Relaxed structures from a DFT study of these cases:
- (2,4-dimethylpentadienyl)(ethylcyclopentadienyl)ruthenium adsorbed on a full inhibitor layer of butanethiol (bound by BuSH → C4H9S* + ½ H2; 5.7 per nm²) on bare Ru(0001)
- the reaction Ru(EtCp)(dmpd) → C14H19Ru* + H* (by C-H scission; Ru(EtCp)(dmpd) = (2,4-dimethylpentadienyl)(ethylcyclopentadienyl)ruthenium) at a full inhibitor layer of butanethiol (bound by BuSH → C4H9S* + ½ H2; 5.7 per nm²) on bare Ru(0001)
- the reaction [C4H9S]* + Ru(EtCp)(dmpd) → dmpd* + [C4H9S]Ru(EtCp) (Ru(EtCp)(dmpd) = (2,4-dimethylpentadienyl)(ethylcyclopentadienyl)ruthenium) at a full inhibitor layer of butanethiol (bound by BuSH → C4H9S* + ½ H2; 5.7 per nm²) on bare Ru(0001)
- (2,4-dimethylpentadienyl)(ethylcyclopentadienyl)ruthenium adsorbed on a full inhibitor layer of butanethiol (bound by BuSH → C4H9S* + ½ H2; 5.7 per nm²), less one molecule per cell, on bare Ru(0001)
- the reaction Ru(EtCp)(dmpd) → C14H19Ru* + H* (by C-H scission; Ru(EtCp)(dmpd) = (2,4-dimethylpentadienyl)(ethylcyclopentadienyl)ruthenium) at a full inhibitor layer of butanethiol (bound by BuSH → C4H9S* + ½ H2; 5.7 per nm²), less one molecule per cell, on bare Ru(0001)
- the reaction [C4H9S]* + Ru(EtCp)(dmpd) → dmpd* + [C4H9S]Ru(EtCp) (Ru(EtCp)(dmpd) = (2,4-dimethylpentadienyl)(ethylcyclopentadienyl)ruthenium) at a full inhibitor layer of butanethiol (bound by BuSH → C4H9S* + ½ H2; 5.7 per nm²), less one molecule per cell, on bare Ru(0001)

They can include metastable forms and reference structures, such as a clean host or a free molecule. Learned potentials proposed many of the starting structures, and made any amorphous part.

A slab (C46H92Ru101S8), relaxed in r2SCAN+rVV10 with the first 50 atoms held:
247
Lattice="13.485 0 0 -6.7425 11.6784 0 0 0 32.5" pbc="T T F"
Ru 0 1.557 6
Ru 2.697 1.557 6
Ru 5.394 1.557 6
Ru 8.091 1.557 6
Ru 10.788 1.557 6
Ru -1.349 3.893 6
Ru 1.348 3.893 6
Ru 4.045 3.893 6
Ru 6.742 3.893 6
Ru 9.439 3.893 6
Ru -2.697 6.229 6
Ru 0 6.229 6
Ru 2.697 6.229 6
Ru 5.394 6.229 6
Ru 8.091 6.229 6
Ru -4.046 8.564 6
Ru -1.349 8.564 6
Ru 1.348 8.564 6
Ru 4.045 8.564 6
Ru 6.742 8.564 6
Ru -5.394 10.9 6
Ru -2.697 10.9 6
Ru 0 10.9 6
Ru 2.697 10.9 6
Ru 5.394 10.9 6
Ru 1.348 0.779 8.126
Ru 4.045 0.779 8.126
Ru 6.742 0.779 8.126
Ru 9.439 0.779 8.126
Ru 12.136 0.779 8.126
Ru 0 3.114 8.126
Ru 2.697 3.114 8.126
Ru 5.394 3.114 8.126
Ru 8.091 3.114 8.126
Ru 10.788 3.114 8.126
Ru -1.349 5.45 8.126
Ru 1.348 5.45 8.126
Ru 4.045 5.45 8.126
Ru 6.742 5.45 8.126
Ru 9.439 5.45 8.126
Ru -2.697 7.786 8.126
Ru 0 7.786 8.126
Ru 2.697 7.786 8.126
Ru 5.394 7.786 8.126
Ru 8.091 7.786 8.126
Ru -4.046 10.121 8.126
Ru -1.349 10.121 8.126
Ru 1.348 10.121 8.126
Ru 4.045 10.121 8.126
Ru 6.742 10.121 8.126
Ru 5.388 1.557 10.234
Ru 8.097 1.554 10.245
Ru 10.789 1.56 10.232
Ru -1.36 3.891 10.24
Ru 6.74 3.898 10.248
Ru -2.704 6.238 10.221
Ru -0.005 6.223 10.234
Ru 5.398 6.233 10.246
Ru -4.043 8.572 10.234
Ru 4.052 8.562 10.234
Ru -5.392 10.91 10.249
Ru -2.704 10.902 10.247
Ru 0.007 10.904 10.243
Ru 2.705 10.903 10.237
Ru 0.006 1.546 10.262
Ru 2.682 1.56 10.259
Ru 1.358 3.884 10.257
Ru 4.04 3.889 10.256
Ru 9.447 3.897 10.256
Ru 2.697 6.229 10.265
Ru 8.095 6.234 10.258
Ru -1.355 8.553 10.252
Ru 1.353 8.557 10.25
Ru 6.746 8.567 10.261
Ru 5.394 10.898 10.269
Ru 1.355 0.768 12.308
Ru 4.019 0.763 12.32
Ru 6.785 0.773 12.307
Ru 9.433 0.759 12.315
Ru 0.011 3.116 12.322
Ru 5.412 3.102 12.309
Ru 10.791 3.095 12.322
Ru 8.09 3.163 12.318
Ru -1.36 5.449 12.292
Ru 4.041 5.416 12.326
Ru 9.426 5.434 12.321
Ru 1.322 5.466 12.314
Ru 6.743 5.467 12.278
Ru -2.698 7.766 12.318
Ru 0.01 7.793 12.322
Ru 2.694 7.765 12.325
Ru 5.426 7.765 12.333
Ru 8.066 7.786 12.331
Ru -4.051 10.146 12.325
Ru -1.342 10.121 12.305
Ru 1.329 10.124 12.308
Ru 4.048 10.117 12.322
Ru 6.76 10.159 12.292
Ru 12.187 0.748 12.352
Ru 2.698 3.132 12.367
S 5.409 1.485 13.992
S 10.735 1.536 14.035
S 4.07 8.541 14.005
S -3.983 8.611 14.048
S -0.161 4.65 14.062
S 0.043 9.308 14.065
S 3.611 4.241 14.311
S 8.602 4.442 14.279
H 7.213 6.337 14.942
H 6.299 4.816 14.962
C 7.247 5.285 15.242
H -4.077 11.328 15.223
H 2.457 6.115 15.357
H -1.907 4.234 15.626
C 2.647 5.078 15.648
H 5.907 9.994 15.599
H 1.691 4.561 15.71
H 6.472 8.343 15.742
C -3.597 9.307 15.723
H -2.515 9.475 15.699
C 4.996 1.314 15.769
H 3.95 1.62 15.837
C 10.225 1.725 15.804
C -0.892 4.616 15.756
C 4.349 8.553 15.82
C 0.567 9.263 15.832
H -5.434 10.404 15.805
H 0.487 11.396 15.805
H 9.338 1.102 15.925
H 9.913 2.77 15.879
H -1.548 6.652 15.855
H 1.308 8.462 15.899
H 2.102 10.753 15.86
H 5.062 0.24 15.969
C -4.368 10.585 15.976
C 5.741 9.056 16.142
H 4.187 7.525 16.152
H 3.573 9.193 16.245
H -0.302 3.893 16.33
H 0.127 6.414 16.331
C 1.096 10.617 16.273
H 5.741 3.19 16.439
C -0.877 5.984 16.409
H -0.317 8.968 16.403
H 6.934 1.903 16.499
H 12.256 1.85 16.49
H -3.826 8.527 16.454
C 5.877 2.134 16.683
C 7.515 5.133 16.731
H 9.474 6.015 16.736
H 11.498 0.302 16.796
C 11.315 1.383 16.797
H 1.963 1.483 16.906
H 7.839 4.107 16.938
H 4.377 5.434 16.893
C 3.395 4.949 16.963
H 3.595 3.888 17.153
H 8.182 7.128 17.152
H 6.567 5.261 17.27
C 8.538 6.101 17.302
C -4.163 11.132 17.384
H 0.67 0.459 17.511
C 1.732 0.694 17.629
C 5.968 9.271 17.64
H -3.105 11.359 17.551
H 7.03 9.487 17.794
C 1.083 10.799 17.792
C -1.285 5.894 17.877
H 8.005 0.177 18.021
H -2.265 5.415 17.951
H 2.47 6.601 17.992
H 5.428 10.168 17.965
C 5.526 1.873 18.144
H 10.701 2.933 18.146
C 2.616 5.523 18.141
H -2.023 7.927 18.072
H -4.413 10.367 18.126
C 10.926 1.861 18.195
H 1.613 5.081 18.151
H 6.017 7.167 18.169
H 0.075 10.577 18.163
H 5.639 0.803 18.34
H 4.463 2.096 18.303
H 1.977 8.884 18.319
H 3.119 10.228 18.275
H -0.587 5.232 18.404
H 9.994 1.369 18.499
H -0.334 7.727 18.549
H 4.469 7.947 18.491
C 5.551 8.095 18.513
C 2.097 9.947 18.544
H 1.884 1.088 18.637
C -1.319 7.25 18.567
C 8.772 5.841 18.785
H -0.559 2.142 18.989
H 7.437 2.471 18.98
H 6.21 3.735 19.024
H 9.087 4.807 18.952
C 6.371 2.661 19.134
C 12.002 1.616 19.243
H 9.539 6.493 19.205
H 12.24 0.552 19.32
H 7.853 5.997 19.358
C 3.303 5.263 19.476
H 4.311 5.683 19.488
H -1.624 7.161 19.613
H 5.845 8.251 19.553
H -4.614 8.635 19.561
H 1.991 10.07 19.624
H 3.391 4.188 19.662
H -6.195 10.802 19.723
H -1.84 9.776 19.921
H -1.908 11.583 20.03
H 11.679 1.955 20.23
H 6.128 2.391 20.165
H 2.749 5.701 20.308
H 3.763 1.296 20.488
C -5.015 9.058 20.469
C -2.084 10.643 20.532
C -5.84 10.211 20.554
H 2.139 1.7 21.174
H 4.713 10.824 21.249
C 3.033 1.083 21.257
Ru -3.967 10.642 21.603
H -1.294 8.421 21.786
C -4.782 8.574 21.788
H -0.197 0.743 21.905
C -1.841 10.489 21.929
C 7.354 10.456 21.94
H -4.191 7.708 22.048
C 4.944 11.028 22.297
C -1.138 9.267 22.456
H -0.059 9.446 22.505
C 6.398 11.484 22.451
C 3.416 0.767 22.596
H 10.994 0.114 22.654
C 8.016 9.436 22.695
H 4.764 10.111 22.86
C -2.377 11.416 22.874
H 13.355 0.014 23.503
H 1.701 1.703 23.482
H -1.483 8.99 23.454
C 2.713 1.408 23.762
H 7.974 9.324 23.769
H -2.228 11.173 23.923
H 3.241 2.317 24.066
H 2.657 0.742 24.626

A slab (C46H92Ru101S8), relaxed in r2SCAN+rVV10 with the first 50 atoms held:
247
Lattice="13.485 0 0 -6.7425 11.6784 0 0 0 32.5" pbc="T T F"
Ru 0 1.557 6
Ru 2.697 1.557 6
Ru 5.394 1.557 6
Ru 8.091 1.557 6
Ru 10.788 1.557 6
Ru -1.349 3.893 6
Ru 1.348 3.893 6
Ru 4.045 3.893 6
Ru 6.742 3.893 6
Ru 9.439 3.893 6
Ru -2.697 6.229 6
Ru 0 6.229 6
Ru 2.697 6.229 6
Ru 5.394 6.229 6
Ru 8.091 6.229 6
Ru -4.046 8.564 6
Ru -1.349 8.564 6
Ru 1.348 8.564 6
Ru 4.045 8.564 6
Ru 6.742 8.564 6
Ru -5.394 10.9 6
Ru -2.697 10.9 6
Ru 0 10.9 6
Ru 2.697 10.9 6
Ru 5.394 10.9 6
Ru 1.348 0.779 8.126
Ru 4.045 0.779 8.126
Ru 6.742 0.779 8.126
Ru 9.439 0.779 8.126
Ru 12.136 0.779 8.126
Ru 0 3.114 8.126
Ru 2.697 3.114 8.126
Ru 5.394 3.114 8.126
Ru 8.091 3.114 8.126
Ru 10.788 3.114 8.126
Ru -1.349 5.45 8.126
Ru 1.348 5.45 8.126
Ru 4.045 5.45 8.126
Ru 6.742 5.45 8.126
Ru 9.439 5.45 8.126
Ru -2.697 7.786 8.126
Ru 0 7.786 8.126
Ru 2.697 7.786 8.126
Ru 5.394 7.786 8.126
Ru 8.091 7.786 8.126
Ru -4.046 10.121 8.126
Ru -1.349 10.121 8.126
Ru 1.348 10.121 8.126
Ru 4.045 10.121 8.126
Ru 6.742 10.121 8.126
Ru 8.086 1.545 10.234
Ru 5.385 1.551 10.234
Ru 10.791 1.553 10.234
Ru -1.351 3.89 10.244
Ru 1.352 3.885 10.247
Ru 6.73 3.906 10.24
Ru 9.445 3.892 10.244
Ru -2.696 6.23 10.228
Ru -0.007 6.22 10.235
Ru 5.399 6.237 10.231
Ru 8.081 6.238 10.245
Ru -4.049 8.566 10.237
Ru -1.334 8.56 10.221
Ru 1.356 8.555 10.247
Ru 4.057 8.565 10.235
Ru 0 10.903 10.247
Ru 2.705 10.895 10.234
Ru 0.009 1.543 10.259
Ru 2.688 1.563 10.273
Ru 4.038 3.891 10.253
Ru 2.693 6.228 10.26
Ru 6.739 8.583 10.273
Ru -5.402 10.895 10.283
Ru -2.704 10.893 10.252
Ru 5.403 10.9 10.272
Ru 9.391 0.747 12.288
Ru 1.361 0.803 12.33
Ru 4.041 0.765 12.318
Ru 6.766 0.771 12.321
Ru 0.005 3.146 12.319
Ru 5.392 3.101 12.299
Ru 8.058 3.115 12.279
Ru 10.776 3.135 12.297
Ru -1.356 5.429 12.313
Ru 4.054 5.422 12.306
Ru 6.775 5.439 12.305
Ru 9.413 5.444 12.301
Ru 1.348 5.463 12.284
Ru -2.692 7.774 12.263
Ru 0.012 7.786 12.308
Ru 2.7 7.758 12.321
Ru 5.441 7.755 12.328
Ru 8.126 7.794 12.337
Ru -4.031 10.135 12.3
Ru -1.351 10.112 12.311
Ru 1.329 10.116 12.314
Ru 12.116 0.827 12.367
Ru 2.683 3.158 12.354
Ru 4.019 10.069 12.355
Ru 6.813 10.181 12.457
H 5.35 10.939 13.264
S 5.384 1.543 14.029
S 10.622 1.57 13.983
S 4.081 8.472 14.046
S 8.06 4.619 14.116
S 0.031 9.275 14.053
S -0.308 4.543 14.184
S -3.883 8.111 14.172
S 3.51 4.377 14.327
H 2.309 0.461 14.545
H -5.396 9.863 14.705
C 7.115 10.343 14.657
H -3.332 5.938 15.022
H 6.393 9.638 15.066
C 1.589 0.778 15.314
H 1.545 5.434 15.307
H 2.952 6.492 15.28
H 1.494 1.855 15.388
H -2.259 3.941 15.449
H -0.977 2.716 15.538
C 2.616 5.479 15.507
H 7.227 6.388 15.458
C -3.467 6.905 15.504
C -6.264 11.579 15.502
C -1.192 3.782 15.619
H 6.187 4.973 15.57
C 7.224 5.308 15.632
H 3.487 11.62 15.597
C 10.437 1.006 15.705
H 3.845 1.352 15.832
C 4.935 1.356 15.81
H 1.379 8.367 15.762
C 4.1 8.93 15.846
C 0.561 9.088 15.802
H 4.403 9.975 15.845
H -3.003 10.067 15.845
H 0.448 11.222 15.815
H -1.37 6.834 15.932
H 5.283 0.35 16.049
H 8.393 1.511 16.138
H 9.132 6.868 16.128
H 3.054 8.886 16.144
H 11.419 1.127 16.156
H -2.102 8.38 16.241
C -2.267 7.312 16.337
H -0.267 8.614 16.321
H 5.195 3.392 16.355
C 0.897 10.434 16.428
H 1.972 10.61 16.375
C 9.392 1.699 16.543
H 9.549 2.779 16.509
H 6.006 8.265 16.611
C 13.189 0.039 16.715
C 5.496 2.415 16.739
H 6.588 2.383 16.718
H 4.729 7.064 16.741
H 8.361 8.66 16.707
H 8.987 4.936 16.825
C 4.941 8.133 16.825
C -3.412 10.083 16.845
C 7.9 4.927 16.943
C 2.908 5.107 16.946
H 5.703 10.947 16.89
C -0.745 4.306 16.966
H -0.815 5.39 17.002
H 1.304 2.451 17.094
H 0.303 4.058 17.133
H 2.629 4.064 17.136
H 3.984 5.168 17.136
H 7.634 3.908 17.22
C -4.533 9.333 17.305
Ru -5.003 11.456 17.274
H 1.103 6.049 17.596
H 7.739 6.909 17.735
H 2.514 7.056 17.73
C -2.502 6.984 17.81
C 0.03 0.836 17.878
C 1.142 1.737 17.883
H 11.914 2.602 17.921
H 10.844 3.973 17.922
H -2.578 5.906 17.936
C 2.155 6.037 17.891
H -0.656 10.242 17.866
C 0.389 10.552 17.863
C -2.996 10.933 17.913
H -2.157 11.593 17.906
H 9.303 0.119 17.993
C 9.536 1.184 17.975
H 3.9 2.074 18.14
C -1.595 3.681 18.064
C 7.5 5.89 18.055
H -3.477 7.383 18.09
C 4.98 2.254 18.175
H 6.414 5.866 18.16
C 4.602 8.653 18.227
H 4.792 9.73 18.244
H 0.392 11.603 18.164
H 10.586 1.249 18.254
H 3.528 8.553 18.384
H -0.459 7.214 18.534
H 5.423 1.36 18.625
H 1.228 8.685 18.584
H 4.837 4.347 18.735
H -1.478 8.645 18.724
C -4.802 9.721 18.65
H 7.649 1.913 18.767
C -1.47 7.555 18.766
H 1.438 2.099 18.867
C 1.148 9.728 18.893
C 8.711 1.92 19.015
H 2.16 10.108 19.047
C -3.863 10.719 19.031
H 9.025 2.962 19.093
C 5.281 3.422 19.099
C 12.877 0.498 19.206
H 6.353 3.583 19.196
H 5.659 11.195 19.202
H 9.241 5.554 19.313
H 6.406 8.06 19.282
H 7.878 9.359 19.273
C 8.156 5.634 19.407
C 2.264 5.668 19.363
C 5.325 7.997 19.391
H 12.131 1.237 19.509
C -1.147 4.017 19.477
H 1.938 4.638 19.528
H 5.072 6.939 19.475
H -1.073 5.094 19.63
H -0.164 3.587 19.681
H 3.29 5.748 19.726
H -1.688 7.269 19.799
H 7.798 4.716 19.872
H 0.639 9.741 19.86
H 0.161 0.498 19.981
H 8.822 1.463 20.002
H 1.641 6.318 19.983
H 4.882 3.236 20.099
H 7.947 6.451 20.101
H -1.845 3.621 20.22
H 3.178 0.756 20.254
H 5.048 8.478 20.333
C -3.704 11.355 20.374
H -1.588 10.924 20.564
H -4.618 11.216 20.958
C -2.509 10.77 21.13
H -2.63 9.695 21.277
H -2.39 11.241 22.108

A slab (C46H92Ru101S8), relaxed in r2SCAN+rVV10 with the first 50 atoms held:
247
Lattice="13.485 0 0 -6.7425 11.6784 0 0 0 32.5" pbc="T T F"
Ru 0 1.557 6
Ru 2.697 1.557 6
Ru 5.394 1.557 6
Ru 8.091 1.557 6
Ru 10.788 1.557 6
Ru -1.349 3.893 6
Ru 1.348 3.893 6
Ru 4.045 3.893 6
Ru 6.742 3.893 6
Ru 9.439 3.893 6
Ru -2.697 6.229 6
Ru 0 6.229 6
Ru 2.697 6.229 6
Ru 5.394 6.229 6
Ru 8.091 6.229 6
Ru -4.046 8.564 6
Ru -1.349 8.564 6
Ru 1.348 8.564 6
Ru 4.045 8.564 6
Ru 6.742 8.564 6
Ru -5.394 10.9 6
Ru -2.697 10.9 6
Ru 0 10.9 6
Ru 2.697 10.9 6
Ru 5.394 10.9 6
Ru 1.348 0.779 8.126
Ru 4.045 0.779 8.126
Ru 6.742 0.779 8.126
Ru 9.439 0.779 8.126
Ru 12.136 0.779 8.126
Ru 0 3.114 8.126
Ru 2.697 3.114 8.126
Ru 5.394 3.114 8.126
Ru 8.091 3.114 8.126
Ru 10.788 3.114 8.126
Ru -1.349 5.45 8.126
Ru 1.348 5.45 8.126
Ru 4.045 5.45 8.126
Ru 6.742 5.45 8.126
Ru 9.439 5.45 8.126
Ru -2.697 7.786 8.126
Ru 0 7.786 8.126
Ru 2.697 7.786 8.126
Ru 5.394 7.786 8.126
Ru 8.091 7.786 8.126
Ru -4.046 10.121 8.126
Ru -1.349 10.121 8.126
Ru 1.348 10.121 8.126
Ru 4.045 10.121 8.126
Ru 6.742 10.121 8.126
Ru 8.082 1.544 10.231
Ru 5.388 1.552 10.234
Ru 10.793 1.558 10.235
Ru -1.359 3.889 10.25
Ru 1.353 3.887 10.246
Ru 6.728 3.905 10.243
Ru 9.446 3.891 10.247
Ru -2.699 6.233 10.228
Ru -0.007 6.22 10.231
Ru 5.4 6.239 10.231
Ru 8.08 6.236 10.246
Ru -4.05 8.565 10.237
Ru -1.337 8.559 10.221
Ru 1.354 8.555 10.248
Ru 4.054 8.564 10.236
Ru -0.001 10.904 10.248
Ru 2.703 10.892 10.23
Ru 0.011 1.543 10.262
Ru 2.686 1.565 10.273
Ru 4.04 3.89 10.255
Ru 2.694 6.232 10.259
Ru 6.74 8.583 10.267
Ru -5.401 10.894 10.284
Ru -2.706 10.895 10.252
Ru 5.407 10.901 10.269
Ru 9.391 0.744 12.273
Ru 4.033 0.764 12.319
Ru 6.762 0.773 12.324
Ru 5.392 3.096 12.308
Ru 8.055 3.113 12.28
Ru 10.77 3.127 12.31
Ru -1.364 5.436 12.31
Ru 4.057 5.428 12.306
Ru 6.77 5.438 12.305
Ru 9.415 5.446 12.303
Ru 1.353 5.468 12.28
Ru -2.698 7.778 12.268
Ru 0.008 7.786 12.305
Ru 2.702 7.769 12.325
Ru 5.437 7.769 12.325
Ru 8.119 7.794 12.334
Ru -4.037 10.138 12.306
Ru -1.355 10.11 12.306
Ru 1.327 10.115 12.312
Ru 4.053 10.098 12.319
Ru 1.397 0.771 12.351
Ru 12.097 0.768 12.373
Ru 0.001 3.188 12.351
Ru 2.69 3.168 12.352
Ru 6.756 10.209 12.42
H -0.006 1.637 13.281
S 5.373 1.519 14.043
S 10.594 1.524 13.989
S 4.085 8.528 14.033
S 0.027 9.274 14.047
S 8.065 4.611 14.112
S -0.312 4.61 14.199
S -3.916 8.171 14.16
S 3.511 4.393 14.329
H 2.282 0.419 14.613
C 6.921 10.458 14.63
H -5.669 9.84 14.699
H -3.382 6.001 15.009
H 6.091 9.864 14.997
H 1.579 5.56 15.265
H 3.056 6.52 15.287
C 1.578 0.767 15.384
H -2.254 3.939 15.431
H 7.183 6.357 15.448
H 1.553 1.849 15.466
H -0.948 2.742 15.523
C 2.644 5.533 15.496
C -3.513 6.963 15.501
C -6.342 11.65 15.518
C -1.185 3.803 15.613
H 6.171 4.919 15.551
C 7.201 5.278 15.62
C 10.384 1.02 15.721
H 1.367 8.317 15.727
H 3.49 11.621 15.654
H 3.842 1.226 15.848
C 4.931 1.285 15.828
C 0.563 9.05 15.788
H 0.537 11.187 15.799
H -1.422 6.854 15.935
C 4.077 8.848 15.863
H 4.269 9.917 15.942
H -3.099 10.06 15.904
H 5.33 0.299 16.075
H 8.317 1.471 16.121
H 9.082 6.923 16.121
H 11.351 1.207 16.18
H 3.05 8.672 16.175
C -2.311 7.347 16.342
H -2.124 8.413 16.254
H -0.268 8.579 16.304
H 5.087 3.336 16.364
H 6.043 8.153 16.412
C 0.925 10.381 16.43
H 2.009 10.509 16.427
C 9.307 1.691 16.533
H 9.436 2.774 16.486
H 8.205 8.663 16.612
C 13.099 0.129 16.721
H 6.524 2.398 16.739
C 5.433 2.376 16.753
H 8.967 4.946 16.813
H 4.754 7.019 16.779
C 5.015 8.079 16.773
C 7.881 4.907 16.931
C 2.87 5.128 16.937
C -3.542 10.035 16.888
H 5.561 11.084 16.855
C -0.775 4.324 16.975
H -0.834 5.41 17.012
H 2.508 4.107 17.102
H 1.318 2.443 17.185
H 7.639 3.88 17.199
H 0.264 4.064 17.179
H 3.943 5.1 17.152
C -4.698 9.291 17.266
Ru -5.12 11.422 17.317
H 1.163 6.286 17.509
H 7.67 6.877 17.744
H 10.771 4.002 17.838
C -2.552 7.008 17.811
H -0.682 10.209 17.812
C 0.365 10.515 17.844
C -0.048 0.879 17.911
H 11.827 2.623 17.879
H -2.646 5.929 17.922
C 2.17 6.093 17.892
H 2.687 7.058 17.868
H 9.258 0.122 17.997
C 9.459 1.193 17.971
C 1.105 1.722 17.958
C -1.679 3.701 18.031
C -3.147 10.821 18.01
H 3.84 1.999 18.147
C 7.46 5.848 18.053
H -3.521 7.42 18.097
H -2.292 11.464 18.065
H 0.361 11.567 18.138
C 4.917 2.191 18.184
H 6.375 5.791 18.168
C 4.872 8.707 18.172
H 5.514 9.589 18.204
H 10.506 1.289 18.251
H 3.847 9.078 18.27
H -0.506 7.179 18.541
H 5.371 1.295 18.62
H 1.22 8.658 18.581
C -5.013 9.618 18.618
H -1.488 8.635 18.738
H 7.555 1.879 18.766
H 4.744 4.276 18.765
C -1.509 7.546 18.773
C 1.1 9.696 18.897
C 8.618 1.91 19.01
H 1.399 2.051 18.954
H 8.91 2.959 19.084
C 5.206 3.356 19.119
H 2.096 10.1 19.092
C -4.066 10.575 19.083
C 12.737 0.554 19.212
H 6.275 3.537 19.21
H 7.638 9.236 19.19
H 5.402 11.32 19.154
H 9.217 5.482 19.281
C 2.079 5.585 19.324
H 4.631 6.883 19.328
H 1.571 4.619 19.354
C 8.137 5.588 19.395
C 5.17 7.831 19.378
H 12.077 1.363 19.532
C -1.306 4.016 19.47
H 6.229 7.599 19.468
H -1.211 5.089 19.637
H -0.352 3.555 19.733
H 3.066 5.447 19.769
H -1.736 7.259 19.803
H 0.557 9.688 19.845
H 7.765 4.684 19.875
H -0.002 0.431 20
H 8.743 1.458 19.998
H 1.522 6.277 19.959
H 4.816 3.155 20.12
H 7.966 6.415 20.089
H -2.062 3.636 20.164
H 4.864 8.338 20.296
H 2.955 0.542 20.403
C -3.947 11.139 20.462
H -1.844 10.667 20.71
H -4.883 10.984 21.005
C -2.79 10.495 21.229
H -2.93 9.415 21.308
H -2.705 10.905 22.237
